Relaxed structures from a DFT study of these cases:
- an O vacancy with added F near the interface of amorphous Al2O3 on β-Ga2O3(-201)
- an O vacancy near the interface of amorphous Al2O3 on β-Ga2O3(-201)

They can include metastable forms and reference structures, such as a clean host or a free molecule. Learned potentials proposed many of the starting structures, and made any amorphous part.

A periodic cell (Al48FGa60O162, net moment 1 μB), relaxed in r2SCAN:
271
Lattice="10.5862 0 0 0.3246 10.5813 0 0 0 25.3893" pbc="T T T"
Al 0.458 9.93 0.009
Ga 5.969 8.673 0.109
Ga 3.679 6.65 0.197
Ga 9.878 2.248 0.326
Ga 7.827 0.136 0.401
Ga 1.69 4.229 0.427
O 3.378 4.848 0.811
O 5.448 6.931 0.771
O 7.603 9.069 1.024
O 0.984 2.666 1.073
O 6.206 4.012 1.144
O 0.398 5.509 1.053
O 8.39 6.126 1.139
O 4.765 9.943 1.089
O 9.591 0.461 1.164
O 3.878 1.903 1.222
O 6.651 1.424 1.253
O 2.608 7.683 1.262
O 10.489 8.482 1.289
O 1.848 10.419 1.291
O 8.814 3.375 1.395
Ga 6.458 5.869 1.999
Ga 4.34 3.753 2.071
Ga 3.212 9.264 2.142
Ga 2.083 1.591 2.205
Ga 1.042 7.175 2.224
Ga 8.697 8.01 2.158
Ga 5.07 0.78 2.401
Ga 7.272 2.888 2.465
Ga 9.386 4.941 2.452
Ga 10.85 10.098 2.607
O 4.943 5.296 3.12
O 7.127 7.343 3.131
O 2.769 3.197 3.156
O 9.899 6.705 3.237
O 3.314 0.37 3.272
O 5.503 2.518 3.309
O 7.67 4.634 3.332
O 2.077 6.02 3.406
O 4.286 8.173 3.389
O 1.495 8.818 3.386
O 9.268 9.429 3.433
O 0.641 1.063 3.465
O 10.531 3.927 3.54
O 6.463 10.241 3.489
O 8.335 1.751 3.577
Ga 3.785 6.486 3.941
Ga 5.988 8.516 3.971
Ga 7.807 0.084 4.123
Ga 10.024 2.26 4.103
Ga 1.665 4.351 4.055
Ga 3.167 0.516 5.125
Ga 9.759 6.873 5.11
Ga 5.367 2.649 5.164
Ga 7.556 4.784 5.178
Ga 1.383 8.938 5.228
O 4.884 0.942 5.649
O 7.083 3.081 5.683
O 9.265 5.198 5.707
O 0.856 7.262 5.718
O 3.069 9.422 5.731
O 3.659 6.599 5.849
O 2.052 1.713 5.945
O 9.89 2.404 5.947
O 4.227 3.829 5.949
O 1.493 4.488 5.919
O 6.402 5.965 5.924
O 8.609 8.045 5.912
O 5.848 8.688 5.851
O 10.795 10.153 5.944
O 7.685 0.254 5.975
Ga 6.233 10.384 6.841
Ga 8.185 2.03 6.894
Ga 4.842 5.398 6.929
Ga 4.081 8.341 6.938
Ga 0.515 1.115 6.98
Ga 2.654 3.254 6.963
Ga 10.288 4.147 6.98
Ga 1.892 6.229 6.953
Ga 7.065 7.466 6.955
Ga 9.243 9.57 6.969
O 6.341 1.646 7.664
O 9.386 0.793 7.937
O 2.517 7.775 7.946
O 7.436 9.161 7.924
O 0.91 2.908 7.982
O 8.712 3.54 7.988
O 3.102 5.019 7.983
O 0.342 5.658 7.994
O 5.263 7.125 7.962
O 4.736 9.899 7.952
O 1.566 0.04 8.195
O 3.676 2.185 8.202
O 5.892 4.359 8.202
O 8.099 6.389 8.193
O 10.273 8.511 8.2
Ga 3.249 0.484 8.776
Ga 5.288 2.758 8.809
Ga 7.59 4.742 8.818
Ga 9.774 6.845 8.799
Ga 1.376 8.957 8.779
F 7.257 0.724 9.107
Ga 9.136 0.918 9.834
Ga 5.173 7.253 9.844
Ga 7.333 9.418 9.826
Ga 0.779 3.034 9.856
Ga 2.97 5.153 9.862
O 0.283 1.344 10.374
O 2.493 3.458 10.393
O 4.673 5.574 10.421
O 6.867 7.7 10.386
O 9.061 9.776 10.412
O 3.107 0.634 10.628
O 5.306 2.751 10.645
O 10.215 4.244 10.628
O 1.813 6.341 10.649
O 3.986 8.425 10.612
O 1.253 9.088 10.632
O 7.465 4.897 10.675
O 9.658 6.981 10.659
O 8.112 2.141 10.795
O 6.138 10.49 10.764
Ga 1.324 0.287 11.61
Ga 6.485 1.508 11.665
Ga 3.519 2.4 11.679
Ga 8.68 3.687 11.719
Ga 5.7 4.535 11.726
Ga 0.252 5.765 11.68
Ga 7.871 6.65 11.689
Ga 2.441 7.867 11.658
Ga 10.068 8.743 11.669
Ga 4.598 9.954 11.678
O 1.964 1.808 12.633
O 10.699 10.292 12.635
O 4.707 1.202 12.74
O 4.112 3.964 12.651
O 6.313 6.081 12.697
O 8.513 8.168 12.67
O 2.86 9.612 12.67
O 6.896 3.322 12.765
O 9.104 5.416 12.775
O 0.674 7.535 12.777
O 7.506 0.447 12.88
O 9.722 2.608 12.901
O 1.292 4.683 12.85
O 3.446 6.843 12.947
O 5.646 8.893 12.89
Ga 9.212 0.916 13.346
Ga 0.833 3.008 13.419
Ga 7.344 9.343 13.414
Ga 2.956 5.152 13.458
Ga 5.14 7.25 13.493
Al 2.779 9.743 14.441
Al 4.657 1.22 14.534
Al 6.865 3.389 14.554
Al 9.121 5.495 14.602
Al 0.552 7.641 14.594
O 6.284 1.767 15.023
O 4.433 10.164 14.956
O 1.285 0.259 15.148
O 8.524 3.878 15.097
O 10.761 5.973 15.11
O 9.08 0.989 15.193
O 0.75 2.942 15.249
O 5.646 4.543 15.221
O 2.154 8.24 15.153
O 2.869 5.052 15.267
O 7.996 6.679 15.318
O 5.306 7.364 15.337
O 7.252 9.485 15.261
O 3.514 2.318 15.365
O 9.979 8.755 15.391
Al 6.421 6.078 15.944
Al 1.851 1.722 16.025
Al 7.303 0.667 16.11
Al 4.051 3.905 16.103
Al 9.629 2.729 16.22
Al 5.551 9.052 16.167
Al 10.491 10.356 16.169
Al 1.342 5.146 16.439
Al 8.451 8.294 16.42
Al 2.334 8.303 16.959
O 5.641 0.119 17.071
O 0.102 1.375 17.13
O 7.97 2.241 17.089
O 10.457 4.179 17.191
O 8.719 10.191 17.23
O 1.496 6.777 17.337
O 6.739 8.065 17.335
O 3.939 9.043 17.263
O 2.635 4.169 17.433
O 6.925 5.236 17.403
O 1.031 9.451 17.448
O 2.599 1.032 17.554
O 5.084 3.508 17.669
O 9.303 7.186 17.698
Al 4.086 0.135 17.918
Al 6.965 3.397 18.1
Al 1.07 0.418 18.284
Al 8.208 5.934 18.363
Al 3.8 4.107 18.723
Al 0.319 7.416 18.677
Al 7.787 0.541 18.803
Al 10.205 4.096 18.921
O 8.453 4.247 19
Al 6.622 8.265 19.106
O 6.612 1.907 19.175
O 10.695 5.74 19.551
O 2.097 7.897 19.619
O 4.357 0.435 19.668
O 4.168 5.553 19.658
O 7.476 6.801 19.717
O 4.919 8.331 19.71
O 7.537 9.63 19.697
O 9.137 0.681 19.88
O 0.456 2.864 19.857
O 10.293 8.576 19.914
O 1.161 0.161 19.953
O 3.48 2.931 20.003
Al 3.602 7.168 20.107
Al 5.202 2.055 20.276
Al 1.931 3.058 20.816
Al 1.223 9.092 20.842
Al 4.404 9.702 20.791
Al 10.521 1.265 20.892
Al 9.048 9.599 20.85
O 5.808 3.711 20.967
Al 5.025 5.29 21.332
Al 0.323 5.815 21.296
Al 7.982 6.487 21.386
O 1.659 4.65 21.664
O 9.238 5.232 21.834
O 4.082 6.853 21.796
O 2.907 9.416 21.763
O 1.568 1.812 21.95
O 8.639 8.025 21.914
O 10.592 10.231 21.913
O 5.387 1.467 21.975
O 0.902 7.317 21.992
O 6.404 6.229 22.07
O 5.535 9.308 22.082
O 9.49 2.201 22.227
O 8.137 10.541 22.309
Al 6.154 0.06 22.736
Al 5.604 3.129 22.755
O 4.289 4.404 22.765
Al 5.479 7.631 22.816
Al 8.889 3.727 22.883
Al 9.255 0.636 23.2
Al 2.646 4.749 23.16
O 7.192 3.696 23.483
Al 3.101 9.399 23.549
Al 1.737 1.707 23.67
Al 0.977 7.362 23.723
Al 8.622 8.282 23.661
O 6.915 7.952 23.984
O 3.054 0.52 24.094
O 2.061 3.395 24.142
O 2.188 6.12 24.207
O 9.863 7.032 24.226
O 4.265 8.146 24.183
O 0.234 1.018 24.348
O 1.523 8.943 24.251
O 5.271 2.411 24.402
O 9.755 4.13 24.397
O 9.408 9.718 24.392
O 6.202 10.489 24.494
O 8.256 1.662 24.666
Al 4.49 0.963 25.131
Al 6.822 2.873 25.134
Al 9.584 5.646 25.276

A periodic cell (Al48FGa60O162, charge +1), relaxed in HSE06:
271
Lattice="10.5862 0 0 0.3246 10.5813 0 0 0 25.3893" pbc="T T T"
Al 0.479 9.936 0.008
Ga 5.989 8.677 0.105
Ga 3.696 6.653 0.191
Ga 9.898 2.25 0.329
Ga 7.852 0.135 0.41
Ga 1.706 4.234 0.414
O 3.391 4.851 0.81
O 5.466 6.936 0.769
O 7.617 9.076 1.038
O 1.007 2.671 1.07
O 6.232 3.999 1.145
O 0.411 5.509 1.058
O 8.409 6.119 1.15
O 4.786 9.94 1.11
O 9.613 0.46 1.17
O 3.904 1.901 1.231
O 6.67 1.41 1.275
O 2.638 7.676 1.281
O 10.505 8.485 1.306
O 1.869 10.42 1.301
O 8.851 3.359 1.424
Ga 6.479 5.867 1.982
Ga 4.357 3.753 2.061
Ga 3.234 9.267 2.138
Ga 2.101 1.596 2.202
Ga 1.062 7.173 2.218
Ga 8.719 8.012 2.157
Ga 5.095 0.781 2.399
Ga 9.409 4.931 2.449
Ga 7.295 2.877 2.459
Ga 10.866 10.099 2.604
O 4.962 5.298 3.104
O 7.154 7.339 3.135
O 2.788 3.202 3.155
O 9.916 6.706 3.241
O 3.341 0.381 3.285
O 5.529 2.516 3.329
O 7.694 4.616 3.333
O 2.092 6.025 3.424
O 4.313 8.177 3.415
O 1.515 8.822 3.38
O 0.658 1.065 3.463
O 9.285 9.435 3.457
O 6.466 10.255 3.542
O 8.345 1.752 3.619
O 10.546 3.928 3.565
Ga 3.807 6.482 3.925
Ga 6.02 8.514 3.96
Ga 10.044 2.254 4.106
Ga 1.684 4.35 4.053
Ga 7.821 0.085 4.151
Ga 3.192 0.521 5.125
Ga 9.783 6.878 5.1
Ga 5.403 2.662 5.174
Ga 7.602 4.733 5.165
Ga 1.435 8.936 5.207
O 4.896 0.978 5.718
O 7.11 3.058 5.736
O 9.283 5.213 5.708
O 0.866 7.285 5.728
O 3.112 9.415 5.716
O 1.518 4.487 5.927
O 6.408 5.899 5.884
O 3.678 6.595 5.851
O 5.946 8.658 5.882
O 10.872 10.182 5.94
O 7.688 0.198 6.027
O 2.098 1.716 5.966
O 9.928 2.387 5.964
O 4.249 3.824 5.96
O 8.642 8.04 5.972
Ga 6.155 10.351 6.784
Ga 8.245 2.067 6.938
Ga 4.849 5.379 6.936
Ga 1.9 6.22 6.948
Ga 7.082 7.335 6.888
Ga 4.056 8.288 6.945
Ga 9.359 9.592 6.893
Ga 0.564 1.143 6.997
Ga 2.7 3.245 6.984
Ga 10.338 4.173 6.973
O 5.29 7.101 7.947
O 4.678 9.8 7.928
O 9.346 0.776 7.967
O 0.952 2.907 7.988
O 8.804 3.597 7.985
O 3.115 5.009 7.992
O 0.361 5.685 7.993
O 2.505 7.756 7.954
F 7.509 8.9 8.098
O 1.584 0.05 8.209
O 6.73 1.866 8.155
O 3.774 2.142 8.194
O 5.916 4.387 8.213
O 8.111 6.373 8.186
O 10.276 8.544 8.196
O 6.563 0.483 8.369
Ga 3.289 0.457 8.785
Ga 7.625 4.728 8.821
Ga 9.777 6.868 8.783
Ga 1.389 8.965 8.78
Ga 5.293 2.828 8.895
Ga 9.173 0.937 9.842
Ga 5.163 7.263 9.832
Ga 0.793 3.052 9.859
Ga 2.963 5.172 9.873
Ga 7.297 9.455 9.999
O 0.294 1.362 10.367
O 2.504 3.47 10.384
O 4.667 5.593 10.42
O 6.847 7.721 10.4
O 9.031 9.821 10.367
O 3.113 0.636 10.632
O 10.211 4.242 10.63
O 9.658 7.004 10.643
O 3.995 8.442 10.624
O 1.246 9.094 10.628
O 8.026 2.105 10.677
O 5.266 2.808 10.72
O 7.471 4.894 10.674
O 1.81 6.35 10.668
O 5.808 0.004 10.784
Ga 1.329 0.298 11.613
Ga 6.458 1.565 11.738
Ga 3.505 2.434 11.715
Ga 8.659 3.665 11.672
Ga 0.237 5.777 11.689
Ga 7.873 6.648 11.702
Ga 2.441 7.878 11.67
Ga 10.071 8.749 11.662
Ga 4.585 9.986 11.705
Ga 5.67 4.558 11.752
O 1.938 1.832 12.616
O 8.49 8.211 12.623
O 10.679 10.31 12.596
O 4.089 4 12.678
O 6.305 6.097 12.69
O 2.85 9.626 12.678
O 4.686 1.22 12.771
O 9.697 2.592 12.843
O 6.906 3.316 12.762
O 9.102 5.439 12.766
O 0.661 7.555 12.785
O 7.511 0.454 12.872
O 1.276 4.691 12.852
O 5.655 8.911 12.877
O 3.443 6.861 12.959
Ga 9.209 0.913 13.366
Ga 0.796 3.021 13.408
Ga 7.342 9.362 13.443
Ga 2.927 5.179 13.483
Ga 5.139 7.273 13.496
Al 2.773 9.748 14.455
Al 4.648 1.226 14.571
Al 6.876 3.394 14.569
Al 9.128 5.511 14.599
Al 0.546 7.658 14.611
O 6.284 1.772 15.017
O 4.428 10.163 14.955
O 1.276 0.264 15.145
O 8.539 3.892 15.072
O 10.763 5.989 15.113
O 9.079 0.992 15.196
O 0.724 2.924 15.227
O 5.654 4.548 15.224
O 2.146 8.251 15.166
O 2.858 5.059 15.283
O 8.001 6.692 15.313
O 5.323 7.376 15.333
O 7.254 9.497 15.275
O 3.504 2.327 15.385
O 9.969 8.772 15.401
Al 6.431 6.085 15.941
Al 1.833 1.723 16.026
Al 7.296 0.689 16.131
Al 4.047 3.915 16.123
Al 9.632 2.747 16.218
Al 5.551 9.06 16.182
Al 10.487 10.369 16.182
Al 8.447 8.305 16.436
Al 1.352 5.171 16.463
Al 2.326 8.324 16.976
O 5.624 0.135 17.06
O 0.102 1.387 17.129
O 7.964 2.282 17.052
O 10.478 4.184 17.189
O 8.707 10.221 17.248
O 1.487 6.799 17.346
O 6.742 8.081 17.345
O 3.937 9.052 17.267
O 2.653 4.202 17.45
O 6.933 5.251 17.398
O 1.024 9.472 17.451
O 2.591 1.036 17.553
O 5.091 3.528 17.677
O 9.3 7.199 17.706
Al 4.078 0.142 17.921
Al 6.971 3.409 18.091
Al 1.065 0.433 18.29
Al 8.21 5.943 18.366
Al 3.815 4.123 18.74
Al 0.316 7.417 18.69
Al 7.785 0.528 18.836
Al 10.21 4.101 18.92
O 8.46 4.254 18.984
Al 6.627 8.264 19.119
O 6.624 1.91 19.162
O 10.691 5.745 19.555
O 2.109 7.906 19.62
O 4.363 0.442 19.667
O 4.176 5.565 19.677
O 7.479 6.799 19.724
O 4.926 8.338 19.718
O 7.543 9.623 19.716
O 9.135 0.676 19.903
O 0.454 2.868 19.859
O 10.306 8.581 19.921
O 1.159 0.172 19.956
O 3.485 2.937 20.005
Al 3.609 7.178 20.125
Al 5.213 2.061 20.274
Al 1.933 3.059 20.812
Al 1.236 9.101 20.837
Al 4.415 9.71 20.793
Al 10.524 1.266 20.903
Al 9.063 9.593 20.863
O 5.81 3.713 20.968
Al 5.033 5.295 21.341
Al 0.326 5.813 21.3
Al 7.99 6.482 21.392
O 1.664 4.651 21.661
O 9.244 5.226 21.84
O 4.095 6.859 21.809
O 2.916 9.419 21.761
O 1.568 1.818 21.949
O 8.656 8.016 21.913
O 10.603 10.229 21.922
O 5.414 1.467 21.97
O 0.913 7.308 21.995
O 6.413 6.233 22.078
O 5.533 9.318 22.093
O 9.495 2.196 22.242
O 8.149 10.517 22.337
Al 6.163 0.06 22.746
Al 5.613 3.129 22.75
O 4.297 4.404 22.768
Al 5.492 7.638 22.817
Al 8.896 3.725 22.892
Al 9.27 0.632 23.206
Al 2.653 4.753 23.151
O 7.2 3.687 23.483
Al 3.118 9.399 23.545
Al 1.745 1.711 23.665
Al 0.989 7.363 23.722
Al 8.636 8.298 23.651
O 6.93 7.967 23.981
O 3.062 0.522 24.096
O 2.066 3.4 24.135
O 2.199 6.118 24.211
O 9.876 7.042 24.232
O 4.278 8.146 24.19
O 1.542 8.94 24.258
O 0.248 1.021 24.356
O 5.282 2.408 24.401
O 9.751 4.134 24.411
O 9.426 9.721 24.407
O 6.203 10.491 24.504
O 8.268 1.665 24.686
Al 4.499 0.966 25.128
Al 6.832 2.868 25.122
Al 9.598 5.655 25.277

A periodic cell (Al48FGa60O162, net moment 1 μB), relaxed in HSE06:
271
Lattice="10.5862 0 0 0.3246 10.5813 0 0 0 25.3893" pbc="T T T"
Al 0.46 9.928 0.008
Ga 5.968 8.676 0.106
Ga 3.676 6.647 0.207
Ga 9.87 2.247 0.335
Ga 7.829 0.141 0.405
Ga 1.685 4.227 0.426
O 3.372 4.846 0.803
O 5.447 6.935 0.761
O 0.401 5.508 1.048
O 7.608 9.07 1.006
O 0.982 2.659 1.056
O 6.199 4.012 1.143
O 8.393 6.13 1.145
O 4.764 9.944 1.085
O 9.59 0.461 1.157
O 6.648 1.43 1.239
O 3.878 1.899 1.219
O 2.613 7.682 1.275
O 10.493 8.488 1.287
O 1.844 10.416 1.292
O 8.805 3.383 1.386
Ga 6.45 5.878 2.004
Ga 4.337 3.754 2.069
Ga 3.215 9.269 2.143
Ga 2.074 1.59 2.202
Ga 1.039 7.181 2.227
Ga 8.692 8.016 2.155
Ga 5.064 0.788 2.401
Ga 7.262 2.899 2.464
Ga 9.373 4.941 2.462
Ga 10.847 10.096 2.601
O 2.755 3.203 3.134
O 4.929 5.309 3.103
O 7.118 7.359 3.125
O 9.9 6.718 3.224
O 3.304 0.372 3.264
O 5.495 2.52 3.309
O 7.66 4.639 3.334
O 2.072 6.022 3.414
O 4.288 8.179 3.403
O 1.485 8.824 3.392
O 9.262 9.435 3.425
O 0.629 1.062 3.458
O 10.526 3.912 3.53
O 6.462 10.242 3.473
O 8.328 1.753 3.556
Ga 3.78 6.491 3.944
Ga 1.656 4.348 4.046
Ga 5.988 8.529 3.992
Ga 7.799 0.093 4.12
Ga 10.008 2.25 4.113
Ga 3.175 0.512 5.119
Ga 9.76 6.898 5.093
Ga 5.371 2.633 5.178
Ga 7.571 4.771 5.193
Ga 1.383 8.948 5.232
O 4.88 0.932 5.631
O 9.29 5.218 5.636
O 7.075 3.076 5.679
O 0.853 7.276 5.718
O 3.066 9.424 5.727
O 4.221 3.828 5.931
O 1.499 4.477 5.914
O 6.419 5.959 5.937
O 3.67 6.597 5.853
O 5.869 8.7 5.878
O 7.714 0.23 5.953
O 2.08 1.706 5.97
O 9.894 2.355 5.953
O 8.613 8.035 5.953
O 10.806 10.149 5.995
Ga 10.319 4.165 6.908
Ga 4.857 5.373 6.926
Ga 1.899 6.235 6.944
Ga 4.094 8.35 6.929
Ga 6.231 10.454 6.898
Ga 0.51 1.141 6.956
Ga 8.087 2.046 6.975
Ga 2.696 3.243 6.982
Ga 7.057 7.47 6.966
Ga 9.223 9.579 6.957
O 6.452 1.425 7.812
O 8.75 3.671 7.807
O 2.521 7.784 7.938
O 9.29 0.802 8
O 0.916 2.905 7.981
O 3.09 5.027 7.976
O 0.345 5.677 7.976
O 5.271 7.136 7.964
O 7.452 9.229 7.977
O 4.696 9.893 7.952
O 1.531 0.072 8.222
O 3.734 2.205 8.239
O 5.854 4.354 8.2
O 8.066 6.411 8.246
O 10.26 8.533 8.224
Ga 3.24 0.517 8.751
Ga 5.457 2.64 8.8
Ga 7.577 4.705 8.81
Ga 9.764 6.846 8.78
Ga 1.382 8.959 8.757
F 7.351 2.823 9.493
Ga 9.311 0.786 9.83
Ga 0.776 3.056 9.833
Ga 2.984 5.145 9.841
Ga 5.171 7.244 9.825
Ga 7.33 9.374 9.832
O 0.346 1.355 10.402
O 2.463 3.483 10.411
O 4.668 5.586 10.434
O 6.841 7.71 10.427
O 9.034 9.762 10.411
O 5.876 0.007 10.637
O 3.127 0.619 10.628
O 4.01 8.424 10.622
O 1.258 9.083 10.627
O 5.235 2.743 10.712
O 10.195 4.22 10.654
O 7.495 4.946 10.727
O 1.838 6.331 10.669
O 9.68 6.979 10.662
O 8.222 1.914 10.944
Ga 1.373 0.269 11.633
Ga 4.636 9.964 11.617
Ga 3.513 2.426 11.659
Ga 5.682 4.54 11.717
Ga 0.273 5.766 11.675
Ga 7.866 6.648 11.698
Ga 2.459 7.866 11.657
Ga 10.089 8.711 11.673
Ga 6.384 1.513 11.77
Ga 8.683 3.761 11.79
O 1.983 1.81 12.637
O 10.689 10.298 12.598
O 4.113 3.97 12.679
O 6.308 6.076 12.719
O 8.518 8.169 12.664
O 2.869 9.603 12.674
O 4.708 1.159 12.761
O 6.924 3.296 12.758
O 9.124 5.425 12.809
O 0.68 7.537 12.794
O 5.672 8.915 12.847
O 7.506 0.441 12.89
O 9.713 2.588 12.885
O 1.288 4.682 12.865
O 3.449 6.853 12.965
Ga 9.219 0.895 13.371
Ga 0.833 3 13.408
Ga 7.359 9.334 13.433
Ga 2.955 5.158 13.469
Ga 5.147 7.275 13.478
Al 2.783 9.726 14.444
Al 4.653 1.198 14.562
Al 6.874 3.383 14.568
Al 9.138 5.5 14.63
Al 0.556 7.642 14.611
O 6.285 1.76 15.015
O 4.434 10.14 14.958
O 1.286 0.242 15.144
O 8.536 3.879 15.087
O 0.187 5.978 15.131
O 9.082 0.976 15.201
O 0.737 2.907 15.232
O 5.657 4.532 15.229
O 2.154 8.236 15.171
O 2.869 5.039 15.275
O 8.008 6.679 15.333
O 5.332 7.372 15.322
O 7.257 9.483 15.27
O 3.515 2.303 15.383
O 9.977 8.755 15.405
Al 6.428 6.075 15.936
Al 1.843 1.702 16.022
Al 7.3 0.671 16.125
Al 4.05 3.896 16.119
Al 9.639 2.727 16.22
Al 5.555 9.047 16.178
Al 10.492 10.351 16.184
Al 8.45 8.294 16.439
Al 1.362 5.157 16.46
Al 2.33 8.311 16.977
O 5.628 0.123 17.058
O 0.104 1.369 17.128
O 7.966 2.26 17.061
O 10.482 4.169 17.189
O 8.71 10.202 17.244
O 6.742 8.073 17.347
O 3.94 9.039 17.268
O 2.657 4.187 17.445
O 6.924 5.245 17.402
O 1.496 6.784 17.352
O 1.028 9.458 17.455
O 2.593 1.021 17.552
O 5.091 3.514 17.678
O 9.302 7.188 17.711
Al 4.081 0.129 17.92
Al 6.97 3.398 18.092
Al 1.066 0.421 18.293
Al 8.203 5.939 18.367
Al 3.814 4.114 18.739
Al 0.321 7.409 18.696
Al 7.786 0.525 18.829
Al 10.211 4.097 18.919
O 8.46 4.248 18.978
Al 6.623 8.261 19.12
O 6.622 1.904 19.164
O 10.692 5.737 19.557
O 2.102 7.9 19.62
O 4.361 0.435 19.664
O 4.17 5.56 19.67
O 7.475 6.796 19.725
O 4.919 8.334 19.712
O 7.543 9.621 19.709
O 9.14 0.674 19.889
O 0.455 2.864 19.855
O 10.3 8.576 19.921
O 1.16 0.164 19.958
O 3.478 2.931 20.004
Al 3.604 7.173 20.122
Al 5.209 2.058 20.275
Al 1.928 3.058 20.818
Al 1.227 9.095 20.844
Al 4.409 9.706 20.793
Al 10.52 1.263 20.905
Al 9.057 9.593 20.867
O 5.803 3.71 20.964
Al 5.024 5.29 21.342
Al 0.317 5.808 21.305
Al 7.982 6.484 21.396
O 1.657 4.648 21.663
O 9.232 5.224 21.831
O 4.089 6.854 21.801
O 2.912 9.413 21.759
O 8.645 8.018 21.918
O 10.595 10.227 21.915
O 5.403 1.464 21.966
O 1.56 1.815 21.951
O 0.902 7.307 21.994
O 6.403 6.23 22.073
O 5.538 9.312 22.078
O 9.486 2.196 22.231
O 8.142 10.531 22.315
Al 6.159 0.058 22.74
Al 5.603 3.123 22.755
O 4.284 4.397 22.76
Al 5.481 7.638 22.819
Al 8.883 3.72 22.894
Al 9.257 0.634 23.209
Al 2.644 4.749 23.16
O 7.187 3.686 23.483
Al 3.103 9.399 23.549
Al 1.731 1.709 23.672
Al 0.977 7.359 23.725
Al 8.624 8.286 23.663
O 6.915 7.96 23.976
O 3.051 0.522 24.088
O 2.053 3.398 24.136
O 2.195 6.124 24.201
O 9.863 7.031 24.227
O 4.267 8.15 24.177
O 1.526 8.94 24.248
O 0.233 1.015 24.346
O 5.269 2.404 24.396
O 9.746 4.139 24.395
O 9.414 9.717 24.39
O 6.194 10.488 24.49
O 8.259 1.659 24.664
Al 4.489 0.959 25.133
Al 6.815 2.864 25.14
Al 9.583 5.647 25.283
